Relaxed structures: MgPSe3 on PtO2

In the stack, the two sheets are strained by up to about 3% to share a cell.

The stack (Mg6O26P6Pt13Se18), relaxed in r2SCAN+rVV10:
69
Lattice="11.154 0 0 -5.577 9.6597 0 0 0 22.4785" pbc="T T F"
O 6.429 0.248 6.987
O 3.437 0.988 6.988
O 0.434 1.736 6.976
O 8.579 2.484 6.981
O 5.577 3.222 6.992
O 2.576 3.965 6.99
O -0.428 4.713 6.989
O 7.725 5.451 6.99
O 4.716 6.189 6.986
O 1.709 6.935 6.989
O -1.286 7.677 6.992
O -4.285 8.416 6.98
O 3.856 9.163 6.974
Pt -0.001 -0.001 7.934
Pt 8.15 0.746 7.942
Pt 2.147 2.228 7.949
Pt -0.855 2.974 7.943
Pt 3.428 7.432 7.946
Pt 5.148 1.487 7.96
Pt 7.295 3.717 7.957
Pt 4.289 4.459 7.96
Pt 1.287 5.202 7.958
Pt -1.715 5.945 7.96
Pt 6.434 6.687 7.951
Pt 0.428 8.175 7.959
Pt -2.574 8.915 7.954
O 1.709 0.492 8.907
O 9.87 1.237 8.897
O 6.87 1.984 8.92
O 3.859 2.724 8.926
O 0.861 3.461 8.914
O -2.138 4.206 8.918
O 6.006 4.956 8.925
O 3.003 5.701 8.921
O 0.002 6.441 8.927
O -3.009 7.182 8.921
O 5.142 7.93 8.905
O 2.146 8.678 8.912
O -0.861 9.415 8.925
Se 5.865 1.206 12.036
Se 0.281 4.433 12.046
Se 4.011 4.494 12.041
Se 7.78 4.462 12.045
Se -1.569 7.72 12.041
Se 2.216 7.677 12.043
Se 2.213 1.25 12.053
Se 9.579 1.279 12.064
Se 5.875 7.644 12.058
P 4.031 0.17 12.648
P 4.032 6.603 12.649
P -1.554 3.393 12.652
Mg 0.316 0.169 13.741
Mg 5.891 3.388 13.739
Mg 0.312 6.609 13.738
Mg 7.739 0.167 13.784
Mg 2.168 3.385 13.781
Mg -3.411 6.604 13.782
P 4.03 0.17 14.863
P -1.55 3.393 14.867
P 4.029 6.608 14.865
Se 0.268 2.319 15.469
Se 4.051 2.279 15.467
Se 7.767 2.353 15.469
Se -1.529 5.502 15.469
Se 5.845 5.535 15.472
Se 2.19 5.571 15.466
Se 4.048 8.718 15.467
Se -3.384 8.792 15.468
Se 0.269 8.756 15.468
